Relaxed structures: Pmn21 Cu2MgSiSe4(010) on Fm-3m PbSe(111)

2 cells of Cu2MgSiSe4(010) on 6 of PbSe(111), with [100] along [11-2]; the film is strained by +0.4% and −4.9% in the plane and +2.6% along its normal. The learned potential PET-MAD placed the film on the substrate, for up to three pairs of terminations. DFT then relaxed up to 6 Å on each side of the interface, with the rest of the substrate held and the rest of the film rigid, and the same atoms of each slab alone.

The interface (32 Cu, 16 Mg, 42 Pb, 106 Se and 16 Si atoms), relaxed in r2SCAN+rVV10:
212
Lattice="-6.5178 -3.763 0 6.5178 -11.2891 0 0 0 67.2" pbc="T T F"
Pb 2.068 -8.842 7.375
Pb -0.104 -5.079 7.375
Pb -2.277 -1.316 7.375
Se 4.255 -10.086 8.751
Se 2.083 -6.323 8.751
Se -0.09 -2.56 8.751
Se 2.237 -13.753 8.87
Se 0.064 -9.99 8.87
Se -2.109 -6.227 8.87
Pb 2.114 -11.316 10.55
Pb -0.058 -7.553 10.55
Pb -2.231 -3.79 10.55
Pb 4.334 -7.538 10.687
Pb 2.162 -3.776 10.687
Pb -0.011 -0.013 10.687
Se -0.051 -12.574 12.376
Se 4.399 -12.51 12.444
Se -2.224 -8.81 12.376
Se 2.226 -8.747 12.444
Se -4.397 -5.048 12.376
Se 0.054 -4.984 12.444
Pb 0 -10.035 14.186
Pb 4.345 -10.035 14.186
Pb -2.173 -6.272 14.186
Pb 2.173 -6.272 14.186
Pb -4.345 -2.509 14.186
Pb 0 -2.509 14.186
Se 2.173 -11.289 15.96
Se 0 -7.526 15.96
Se 4.345 -7.526 15.96
Se -2.173 -3.763 15.96
Se 2.173 -3.763 15.96
Se 0 0 15.96
Pb 0 -12.543 17.733
Pb -2.173 -8.78 17.733
Pb 2.173 -8.78 17.733
Pb -4.345 -5.017 17.733
Pb 0 -5.017 17.733
Pb -2.173 -1.254 17.733
Se 0 -10.035 19.507
Se 4.345 -10.035 19.507
Se -2.173 -6.272 19.507
Se 2.173 -6.272 19.507
Se -4.345 -2.509 19.507
Se 0 -2.509 19.507
Pb 2.173 -11.289 21.281
Pb 0 -7.526 21.281
Pb 4.345 -7.526 21.281
Pb -2.173 -3.763 21.281
Pb 2.173 -3.763 21.281
Pb 0 0 21.281
Se 0 -12.543 23.055
Se -2.173 -8.78 23.055
Se 2.173 -8.78 23.055
Se -4.345 -5.017 23.055
Se 0 -5.017 23.055
Se -2.173 -1.254 23.055
Pb 0 -10.035 24.829
Pb 4.345 -10.035 24.829
Pb -2.173 -6.272 24.829
Pb 2.173 -6.272 24.829
Pb -4.345 -2.509 24.829
Pb 0 -2.509 24.829
Se -2.152 -11.256 26.632
Se 2.125 -11.315 26.568
Se -4.328 -7.528 26.608
Se -0.059 -7.538 26.583
Se -6.476 -3.762 26.632
Se -2.207 -3.813 26.579
Pb -0.017 -12.56 28.285
Pb -2.158 -8.758 28.292
Pb -4.318 -5.023 28.295
Pb 2.222 -8.729 28.442
Pb -2.103 -1.248 28.433
Pb 0.082 -4.973 28.518
Se 4.3 -10.066 30.071
Se -4.332 -2.584 30.133
Se -0.029 -9.991 30.177
Se 2.154 -6.31 30.187
Se -0.046 -2.51 30.177
Se -2.073 -6.228 30.311
Pb 2.202 -11.303 31.375
Pb 0.145 -7.507 31.611
Pb -2.089 -3.66 31.602
Se -3.101 -6.779 33.903
Se 0.165 -12.408 33.971
Se 0.312 -4.818 33.978
Se 3.589 -10.464 34.107
Cu -1.892 -8.571 34.731
Cu 1.271 -6.818 34.658
Cu 1.384 -14.209 34.754
Cu -1.957 -1.16 34.791
Se 0.37 -1.274 34.928
Se 3.605 -6.92 34.956
Si 1.529 -3.277 35.139
Si 4.797 -8.896 35.22
Mg 1.542 -10.946 35.529
Mg -1.694 -5.339 35.464
Se 0.255 -8.675 35.656
Se -2.986 -3.058 35.66
Se 1.865 -3.87 37.344
Se 5.156 -9.5 37.411
Mg 3.146 -6.109 37.368
Mg -0.101 -0.474 37.358
Si -0.105 -7.993 37.82
Si -3.354 -2.367 37.824
Se 2.039 -11.665 37.897
Se -1.242 -6.011 37.865
Cu -3.47 -6.076 38.742
Cu -0.073 -4.112 38.744
Cu -0.189 -11.684 38.764
Cu 3.189 -9.746 38.75
Se -1.304 -9.59 38.908
Se 1.88 -7.759 38.909
Se -4.559 -3.961 38.91
Se -1.37 -2.118 38.91
Se 0.206 -12.502 40.998
Se 3.632 -10.515 41.004
Se -3.053 -6.857 40.998
Se 0.373 -4.87 41.004
Cu -1.709 -8.832 41.159
Cu 1.443 -6.992 41.164
Cu -4.968 -3.188 41.159
Cu -1.816 -1.347 41.164
Se 3.649 -6.943 42.098
Se 0.39 -1.298 42.098
Si 4.78 -8.932 42.177
Si 1.522 -3.287 42.177
Mg 1.525 -10.835 42.401
Mg -1.734 -5.191 42.401
Se 0.266 -8.603 42.494
Se -2.993 -2.959 42.494
Se 5.149 -9.543 44.351
Se 1.89 -3.898 44.351
Mg 3.156 -6.128 44.45
Mg -0.103 -0.484 44.45
Si -0.107 -7.992 44.669
Si -3.366 -2.348 44.669
Se 2.02 -11.651 44.752
Se -1.239 -6.006 44.752
Cu -0.185 -11.7 45.685
Cu 3.173 -9.77 45.688
Cu -3.444 -6.055 45.685
Cu -0.086 -4.126 45.688
Se -1.252 -9.576 45.844
Se 1.833 -7.794 45.849
Se -4.511 -3.932 45.844
Se -1.426 -2.15 45.849
Se 0.206 -12.502 47.938
Se 3.632 -10.515 47.944
Se -3.053 -6.857 47.938
Se 0.373 -4.87 47.944
Cu -1.709 -8.832 48.098
Cu 1.443 -6.992 48.104
Cu -4.968 -3.188 48.098
Cu -1.816 -1.347 48.104
Se 3.649 -6.943 49.037
Se 0.39 -1.298 49.037
Si 4.78 -8.932 49.116
Si 1.522 -3.287 49.116
Mg 1.525 -10.835 49.34
Mg -1.734 -5.191 49.34
Se 0.266 -8.603 49.433
Se -2.993 -2.959 49.433
Se 5.149 -9.543 51.291
Se 1.89 -3.898 51.291
Mg 3.156 -6.128 51.39
Mg -0.103 -0.484 51.39
Si -0.107 -7.992 51.608
Si -3.366 -2.348 51.608
Se 2.02 -11.651 51.691
Se -1.239 -6.006 51.691
Cu -0.185 -11.7 52.624
Cu 3.173 -9.77 52.628
Cu -3.444 -6.055 52.624
Cu -0.086 -4.126 52.628
Se -1.252 -9.576 52.784
Se 1.833 -7.794 52.789
Se -4.511 -3.932 52.784
Se -1.426 -2.15 52.789
Se 0.206 -12.502 54.877
Se 3.632 -10.515 54.883
Se -3.053 -6.857 54.877
Se 0.373 -4.87 54.883
Cu -1.709 -8.832 55.038
Cu 1.443 -6.992 55.043
Cu -4.968 -3.188 55.038
Cu -1.816 -1.347 55.043
Se 3.646 -6.943 55.939
Se 0.387 -1.299 55.939
Si 4.776 -8.923 56.007
Si 1.517 -3.278 56.007
Mg 1.52 -10.823 56.342
Mg -1.738 -5.179 56.342
Se 0.246 -8.574 56.407
Se -3.013 -2.929 56.407
Se 5.16 -9.583 58.151
Se 1.901 -3.939 58.151
Mg 3.213 -6.21 58.331
Mg -0.046 -0.566 58.331
Si -0.118 -7.965 58.611
Si -3.376 -2.32 58.611
Se 1.984 -11.605 58.764
Se -1.275 -5.961 58.764
Cu -0.362 -11.389 58.927
Cu 2.972 -9.462 58.935
Cu -3.621 -5.744 58.927
Cu -0.287 -3.818 58.935
Se -1.302 -9.48 59.816
Se 1.785 -7.695 59.82
Se -4.561 -3.836 59.816
Se -1.473 -2.05 59.82

The strained slab of Pmn21 Cu2MgSiSe4(010) alone (32 Cu, 16 Mg, 64 Se and 16 Si atoms), relaxed in r2SCAN+rVV10:
128
Lattice="-6.5178 -3.763 0 6.5178 -11.2891 0 0 0 40.32" pbc="T T F"
Se 0.186 -12.435 7.238
Se 3.575 -10.477 7.236
Se -3.071 -6.791 7.238
Se 0.316 -4.831 7.235
Cu 1.364 -14.227 8.106
Cu 4.546 -12.391 8.102
Cu -1.897 -8.585 8.107
Cu 1.284 -6.746 8.101
Se 3.62 -6.941 8.232
Se 0.364 -1.295 8.232
Si 4.78 -8.952 8.416
Si 1.522 -3.307 8.415
Mg 1.59 -10.952 8.753
Mg -1.668 -5.308 8.752
Se 0.283 -8.682 8.934
Se -2.975 -3.037 8.934
Se 5.119 -9.544 10.622
Se 1.86 -3.9 10.622
Mg 3.156 -6.137 10.651
Mg -0.103 -0.493 10.651
Se 2.009 -11.681 11.146
Si -0.102 -8.015 11.093
Se -1.25 -6.036 11.145
Si -3.361 -2.371 11.093
Cu -0.226 -11.74 12.006
Cu 3.175 -9.773 12.008
Cu -3.485 -6.096 12.006
Cu -0.084 -4.129 12.008
Se -1.297 -9.616 12.182
Se 1.878 -7.779 12.187
Se -4.556 -3.971 12.182
Se -1.38 -2.134 12.187
Se 0.191 -12.515 14.264
Se 3.617 -10.528 14.27
Se -3.068 -6.871 14.264
Se 0.358 -4.884 14.27
Cu -1.724 -8.846 14.424
Cu 1.428 -7.005 14.43
Cu -4.983 -3.201 14.424
Cu -1.831 -1.361 14.43
Si 4.765 -8.945 15.442
Se 3.634 -6.956 15.363
Si 1.506 -3.3 15.442
Se 0.375 -1.312 15.363
Mg 1.51 -10.848 15.667
Mg -1.749 -5.204 15.667
Se 0.251 -8.617 15.76
Se -3.008 -2.972 15.76
Se 5.133 -9.556 17.617
Se 1.875 -3.912 17.617
Mg 3.14 -6.142 17.716
Mg -0.118 -0.497 17.716
Si -0.122 -8.006 17.934
Si -3.381 -2.361 17.934
Se 2.005 -11.664 18.017
Se -1.254 -6.02 18.017
Cu -0.201 -11.713 18.951
Cu 3.157 -9.784 18.954
Cu -3.459 -6.069 18.951
Cu -0.101 -4.139 18.954
Se -1.267 -9.589 19.11
Se 1.818 -7.807 19.115
Se -4.526 -3.945 19.11
Se -1.441 -2.163 19.115
Se 0.191 -12.515 21.203
Se 3.617 -10.528 21.209
Se -3.068 -6.871 21.203
Se 0.358 -4.884 21.209
Cu -1.724 -8.846 21.364
Cu 1.428 -7.005 21.369
Cu -4.983 -3.201 21.364
Cu -1.831 -1.361 21.369
Se 3.634 -6.956 22.303
Se 0.375 -1.312 22.303
Si 4.765 -8.945 22.382
Si 1.506 -3.3 22.382
Mg 1.51 -10.848 22.606
Mg -1.749 -5.204 22.606
Se 0.251 -8.617 22.699
Se -3.008 -2.972 22.699
Se 5.133 -9.556 24.556
Se 1.875 -3.912 24.556
Mg 3.14 -6.142 24.656
Mg -0.118 -0.497 24.656
Si -0.122 -8.006 24.874
Si -3.381 -2.361 24.874
Se 2.005 -11.664 24.957
Se -1.254 -6.02 24.957
Cu -0.201 -11.713 25.89
Cu 3.157 -9.784 25.893
Cu -3.459 -6.069 25.89
Cu -0.101 -4.139 25.893
Se -1.267 -9.589 26.05
Se -4.526 -3.945 26.05
Se 1.818 -7.807 26.054
Se -1.441 -2.163 26.054
Se 0.191 -12.515 28.143
Se 3.617 -10.528 28.149
Se -3.068 -6.871 28.143
Se 0.358 -4.884 28.149
Cu -1.724 -8.846 28.303
Cu 1.428 -7.005 28.309
Cu -4.983 -3.201 28.303
Cu -1.831 -1.361 28.309
Se 3.631 -6.957 29.204
Se 0.372 -1.312 29.204
Si 4.761 -8.936 29.272
Si 1.502 -3.292 29.272
Mg 1.505 -10.836 29.608
Mg -1.754 -5.192 29.608
Se 0.23 -8.587 29.673
Se -3.029 -2.943 29.673
Se 5.145 -9.597 31.417
Se 1.886 -3.952 31.417
Mg 3.198 -6.224 31.597
Mg -0.061 -0.579 31.597
Si -0.133 -7.978 31.877
Si -3.392 -2.333 31.877
Se 1.969 -11.619 32.03
Se -1.29 -5.974 32.03
Cu -0.378 -11.402 32.193
Cu 2.956 -9.476 32.201
Cu -3.637 -5.757 32.193
Cu -0.302 -3.831 32.201
Se -1.317 -9.494 33.082
Se 1.77 -7.708 33.085
Se -4.576 -3.849 33.082
Se -1.489 -2.064 33.085
